Relaxed crystal structures

BaBe2P2 (P-3m1), relaxed in r2SCAN:
{"group": "P-3m1", "cell": {"a": 3.867, "c": 7.288}, "sites": [["Ba", "1a", 0, 0, 0], ["Be", "2d", "1/3", "2/3", 0.388], ["P", "2d", "1/3", "2/3", 0.6936]]}

SrBe2P2 (P-3m1), relaxed in r2SCAN:
{"group": "P-3m1", "cell": {"a": 3.813, "c": 6.918}, "sites": [["Sr", "1a", 0, 0, 0], ["Be", "2d", "1/3", "2/3", 0.3824], ["P", "2d", "1/3", "2/3", 0.7048]]}

BaBe2As2 (P-3m1), relaxed in r2SCAN:
{"group": "P-3m1", "cell": {"a": 4.003, "c": 7.455}, "sites": [["Ba", "1a", 0, 0, 0], ["Be", "2d", "1/3", "2/3", 0.3854], ["As", "2d", "1/3", "2/3", 0.6971]]}

HfBe2C2 (P-3m1), relaxed in r2SCAN:
{"group": "P-3m1", "cell": {"a": 3.185, "c": 5.227}, "sites": [["Hf", "1a", 0, 0, 0], ["Be", "2d", "1/3", "2/3", 0.3785], ["C", "2d", "1/3", "2/3", 0.7337]]}

BaBe2Sb2 (P-3m1), relaxed in r2SCAN:
{"group": "P-3m1", "cell": {"a": 4.311, "c": 7.921}, "sites": [["Ba", "1a", 0, 0, 0], ["Be", "2d", "1/3", "2/3", 0.3746], ["Sb", "2d", "1/3", "2/3", 0.7]]}

MgBe2As2 (P-3m1), relaxed in r2SCAN:
{"group": "P-3m1", "cell": {"a": 3.779, "c": 6.415}, "sites": [["Mg", "1a", 0, 0, 0], ["Be", "2d", "1/3", "2/3", 0.3751], ["As", "2d", "1/3", "2/3", 0.7363]]}
